Relaxed structures: Im-3m Mo(111) on R-3 ZnGeO3(0001)

4 cells of Mo(111) on 3 of ZnGeO3(0001), with [1-10] along [10-10]; the film is strained by −3.4% and −3.4% in the plane and +3.2% along its normal. The learned potential PET-MAD placed the film on the substrate, for up to three pairs of terminations. DFT then relaxed up to 6 Å on each side of the interface, with the rest of the substrate held and the rest of the film rigid, and the same atoms of each slab alone.

The interface (Ge24Mo52O72Zn24), relaxed in r2SCAN+rVV10:
172
Lattice="0 8.6005 0 -7.4482 -4.3002 0 0 0 43.2" pbc="T T F"
Zn -4.964 -0.001 6.976
Zn -7.447 4.299 6.976
Zn -2.481 4.299 6.976
O -5.872 -1.62 7.256
O -3.107 0.025 7.253
O -5.917 1.595 7.252
O -0.952 1.595 7.252
O -3.389 2.681 7.256
O -5.59 4.325 7.253
O -0.625 4.325 7.253
O -3.434 5.895 7.252
O -0.906 6.981 7.256
Ge -2.483 -1.434 8.212
Ge -4.966 2.866 8.212
Ge -0.001 2.866 8.212
Ge -4.966 -2.868 8.37
Ge -2.483 1.432 8.37
Ge 0 5.733 8.37
O -6.582 -2.705 9.362
O -4.015 -1.551 9.364
O -6.782 -0.047 9.364
O -1.817 -0.047 9.364
O -4.099 1.595 9.362
O -6.498 2.75 9.364
O -1.532 2.75 9.364
O -4.3 4.253 9.364
O -1.616 5.896 9.362
Zn -4.965 -0.001 10.184
Zn -2.482 4.299 10.184
Zn 0.001 8.599 10.184
Zn -2.483 -1.433 11.078
Zn -4.965 2.867 11.078
Zn 0 2.867 11.078
O -5.615 -1.367 11.866
O -3.457 0.121 11.866
O -5.824 1.246 11.866
O -0.859 1.246 11.866
O -3.132 2.933 11.866
O -5.94 4.421 11.866
O -0.974 4.421 11.866
O -3.342 5.546 11.866
O -0.65 7.234 11.866
Ge -4.965 -2.867 12.774
Ge -2.483 1.433 12.774
Ge 0 5.734 12.774
Ge -4.965 0 13.071
Ge 0 0 13.071
Ge -2.483 4.3 13.071
O -6.474 -2.988 13.98
O -4.316 -1.5 13.98
O -6.589 0.187 13.98
O -1.624 0.187 13.98
O -3.991 1.313 13.98
O -6.798 2.8 13.98
O -1.833 2.8 13.98
O -4.107 4.487 13.98
O -1.509 5.613 13.98
Zn -2.483 -1.433 14.757
Zn -4.965 2.867 14.757
Zn 0 2.867 14.757
Zn -4.965 -2.867 15.684
Zn -2.483 1.433 15.684
Zn 0 5.734 15.684
O -5.94 -1.313 16.462
O -3.342 -0.187 16.462
O -5.615 1.5 16.462
O -0.65 1.5 16.462
O -3.457 2.988 16.462
O -5.824 4.113 16.462
O -0.859 4.113 16.462
O -3.132 5.8 16.462
O -0.974 7.288 16.462
Ge -4.965 0 17.37
Ge 0 0 17.37
Ge -2.483 4.3 17.37
Ge -2.483 -1.433 17.667
Ge -4.965 2.867 17.667
Ge 0 2.867 17.667
O -6.798 -2.933 18.576
O -4.107 -1.246 18.576
O -6.474 -0.121 18.576
O -1.509 -0.121 18.576
O -4.316 1.367 18.576
O -6.589 3.054 18.576
O -1.624 3.054 18.576
O -3.991 4.179 18.576
O -1.833 5.667 18.576
Zn -2.493 1.421 19.281
Zn -4.963 5.733 19.328
Zn -7.434 1.451 19.356
Zn -5.009 0.015 20.333
Zn -0.005 0.036 20.323
Zn -2.442 4.303 20.275
O -3.132 0.095 20.927
O -3.449 5.835 21.027
O -5.866 -1.599 21.058
O -5.974 1.574 21.066
O -0.969 1.626 21.096
O -3.386 2.764 21.052
O -5.612 4.362 21.082
O -0.891 6.974 21.086
O -0.671 4.35 21.196
Ge -2.535 -1.416 21.907
Ge -7.427 -1.415 22.127
Ge -2.547 1.498 22.122
Ge -4.992 2.86 22.061
Ge -4.973 -2.822 22.21
Ge -7.438 1.427 22.3
O -1.906 -0.004 23.026
O -4 -1.506 23.058
O -4.076 1.611 23.133
O -6.553 -2.697 23.157
O -6.51 2.78 23.158
O -6.736 -0.016 23.269
O -1.572 2.677 23.289
O -4.394 4.312 23.267
O -1.578 5.943 23.294
Zn -0.113 0.025 23.789
Zn -2.677 4.215 24.278
Zn -3.243 -0.175 24.517
Mo -5.757 -0.096 25.149
Mo -5.354 4.171 25.321
Mo -1.541 2.018 25.374
Mo -1.555 6.371 25.372
Mo -4.181 2.004 26.116
Mo -4.17 -2.256 26.17
Mo -0.421 -0.127 26.322
Mo -0.455 4.19 26.296
Mo -6.616 -2.266 27.103
Mo -2.941 -0.107 27.119
Mo -6.616 2.04 27.111
Mo -2.94 4.191 27.089
Mo -5.399 4.166 28.048
Mo -5.404 -0.126 28.053
Mo -1.705 2.013 28.067
Mo -1.701 6.331 28.093
Mo -4.17 -2.273 28.963
Mo -0.443 -0.126 29.034
Mo -4.171 2.033 28.964
Mo -0.439 4.174 28.989
Mo -6.649 -2.277 29.929
Mo -2.936 -0.126 29.946
Mo -6.65 2.026 29.939
Mo -2.925 4.177 29.925
Mo -5.417 -0.138 30.864
Mo -1.692 2.013 30.864
Mo -5.417 4.163 30.864
Mo -1.692 6.313 30.864
Mo -4.175 -2.289 31.838
Mo -0.451 -0.139 31.838
Mo -4.175 2.011 31.838
Mo -0.451 4.161 31.838
Mo -6.658 -2.289 32.752
Mo -2.934 -0.139 32.752
Mo -6.658 2.011 32.752
Mo -2.934 4.162 32.752
Mo -5.415 -0.141 33.692
Mo -1.691 2.01 33.692
Mo -5.415 4.16 33.692
Mo -1.691 6.31 33.692
Mo -4.173 -2.289 34.688
Mo -0.449 -0.139 34.688
Mo -4.173 2.011 34.688
Mo -0.449 4.161 34.688
Mo -6.656 -2.292 35.507
Mo -2.932 -0.142 35.507
Mo -6.656 2.008 35.507
Mo -2.932 4.158 35.507
Mo -5.411 -0.143 36.255
Mo -1.687 2.007 36.255
Mo -5.411 4.157 36.255
Mo -1.687 6.308 36.255

The strained slab of Im-3m Mo(111) alone (Mo52), relaxed in r2SCAN+rVV10:
52
Lattice="0 8.6005 0 -7.4482 -4.3002 0 0 0 24" pbc="T T F"
Mo -5.41 -0.092 6.605
Mo -1.686 2.058 6.605
Mo -5.41 4.208 6.605
Mo -1.686 6.358 6.605
Mo -4.17 -2.245 7.367
Mo -0.446 -0.095 7.367
Mo -4.17 2.055 7.367
Mo -0.446 4.205 7.367
Mo -6.645 -2.232 8.154
Mo -2.921 -0.082 8.154
Mo -6.645 2.068 8.154
Mo -2.921 4.218 8.154
Mo -5.412 -0.096 9.162
Mo -1.688 2.054 9.162
Mo -5.412 4.204 9.162
Mo -1.688 6.354 9.162
Mo -4.17 -2.244 10.079
Mo -0.446 -0.094 10.079
Mo -4.17 2.056 10.079
Mo -0.446 4.206 10.079
Mo -6.652 -2.244 11.054
Mo -2.928 -0.094 11.054
Mo -6.652 2.057 11.054
Mo -2.928 4.207 11.054
Mo -5.416 -0.103 11.995
Mo -1.692 2.048 11.995
Mo -5.416 4.198 11.995
Mo -1.692 6.348 11.995
Mo -4.175 -2.254 12.969
Mo -0.451 -0.104 12.969
Mo -4.175 2.046 12.969
Mo -0.451 4.196 12.969
Mo -6.657 -2.254 13.883
Mo -2.933 -0.104 13.883
Mo -6.657 2.046 13.883
Mo -2.933 4.197 13.883
Mo -5.415 -0.105 14.823
Mo -1.691 2.045 14.823
Mo -5.415 4.195 14.823
Mo -1.691 6.345 14.823
Mo -4.173 -2.254 15.819
Mo -0.449 -0.104 15.819
Mo -4.173 2.046 15.819
Mo -0.449 4.196 15.819
Mo -6.655 -2.257 16.638
Mo -2.931 -0.107 16.638
Mo -6.655 2.044 16.638
Mo -2.931 4.194 16.638
Mo -5.41 -0.108 17.386
Mo -1.686 2.042 17.386
Mo -5.41 4.193 17.386
Mo -1.686 6.343 17.386
